Relaxed structures: Fm-3m ThSe(100) on I4/mmm Pa(112)

6 cells of ThSe(100) on 6 of Pa(112), with [03-1] along [11-1]; the film is strained by +3.7% and −3.1% in the plane and +0.1% along its normal. The learned potential PET-MAD placed the film on the substrate, for up to three pairs of terminations. DFT then relaxed up to 6 Å on each side of the interface, with the rest of the substrate held and the rest of the film rigid, and the same atoms of each slab alone.

The slab of I4/mmm Pa(112) alone (54 Pa atoms), relaxed in r2SCAN+rVV10:
54
Lattice="-9.5703 0 0 -3.1901 -11.0621 0 0 0 24" pbc="T T F"
Pa -12.341 -11.036 6.651
Pa -9.151 -11.036 6.651
Pa -5.961 -11.036 6.651
Pa -9.151 -5.505 6.651
Pa -5.961 -5.505 6.651
Pa -2.771 -5.505 6.651
Pa -10.357 -8.259 7.3
Pa -7.167 -8.259 7.3
Pa -3.977 -8.259 7.3
Pa -7.167 -2.728 7.3
Pa -3.977 -2.728 7.3
Pa -0.787 -2.728 7.3
Pa -11.279 -11.037 9.183
Pa -8.089 -11.037 9.183
Pa -4.898 -11.037 9.183
Pa -8.088 -5.506 9.183
Pa -4.898 -5.506 9.183
Pa -1.708 -5.506 9.183
Pa -11.819 -8.277 10.417
Pa -8.629 -8.277 10.417
Pa -5.439 -8.277 10.417
Pa -8.629 -2.746 10.417
Pa -5.439 -2.746 10.417
Pa -2.248 -2.746 10.417
Pa -9.59 -5.531 11.906
Pa -6.4 -5.531 11.906
Pa -3.21 -5.531 11.906
Pa -6.4 0 11.906
Pa -3.21 0 11.906
Pa -0.019 0 11.906
Pa -10.13 -8.291 13.344
Pa -6.952 -8.287 13.343
Pa -3.755 -2.75 13.348
Pa -3.754 -8.29 13.352
Pa -10.14 -2.755 13.351
Pa -6.938 -2.757 13.352
Pa -11.15 -11.059 14.584
Pa -7.963 -11.057 14.595
Pa -4.765 -11.048 14.586
Pa -11.156 -5.526 14.578
Pa -7.966 -5.523 14.592
Pa -4.772 -5.528 14.58
Pa -11.655 -8.292 16.288
Pa -8.532 -8.282 16.266
Pa -5.354 -8.277 16.276
Pa -5.3 -2.764 16.29
Pa -8.537 -2.74 16.279
Pa -2.138 -2.749 16.276
Pa -6.68 -11.034 17.081
Pa -3.48 -11.027 17.087
Pa -9.867 -5.506 17.105
Pa -6.68 -5.505 17.078
Pa -3.474 -5.533 17.087
Pa -6.677 0 17.106

The strained slab of Fm-3m ThSe(100) alone (24 Se and 24 Th atoms), relaxed in r2SCAN+rVV10:
48
Lattice="-9.5703 0 0 -3.1901 -11.0621 0 0 0 23.04" pbc="T T F"
Se -11.586 -9.385 6.722
Se -7.864 -7.542 6.722
Se -4.142 -5.698 6.722
Se -9.991 -3.854 6.722
Se -6.269 -2.01 6.722
Se -2.547 -0.167 6.722
Th -8.662 -10.307 7.384
Th -4.94 -8.463 7.384
Th -10.789 -6.62 7.384
Th -7.067 -4.776 7.384
Th -3.345 -2.932 7.384
Th -9.194 -1.089 7.384
Th -11.603 -9.373 9.868
Th -7.881 -7.529 9.868
Th -4.159 -5.686 9.868
Th -10.008 -3.842 9.868
Th -6.286 -1.998 9.868
Th -2.564 -0.154 9.868
Se -8.681 -10.293 10.288
Se -4.959 -8.45 10.288
Se -10.807 -6.606 10.288
Se -7.085 -4.762 10.288
Se -3.364 -2.918 10.288
Se -9.212 -1.075 10.288
Se -11.605 -9.373 12.89
Se -7.884 -7.529 12.89
Se -4.162 -5.685 12.89
Se -10.01 -3.842 12.89
Se -6.288 -1.998 12.89
Se -2.567 -0.154 12.89
Th -8.68 -10.296 13.27
Th -4.958 -8.452 13.27
Th -10.807 -6.608 13.27
Th -7.085 -4.765 13.27
Th -3.363 -2.921 13.27
Th -9.212 -1.077 13.27
Th -11.575 -9.424 15.745
Th -7.853 -7.58 15.745
Th -4.131 -5.737 15.745
Th -9.979 -3.893 15.745
Th -6.258 -2.049 15.745
Th -2.536 -0.206 15.745
Se -8.652 -10.346 16.367
Se -4.931 -8.502 16.367
Se -10.779 -6.658 16.367
Se -7.057 -4.815 16.367
Se -3.336 -2.971 16.367
Se -9.184 -1.127 16.367
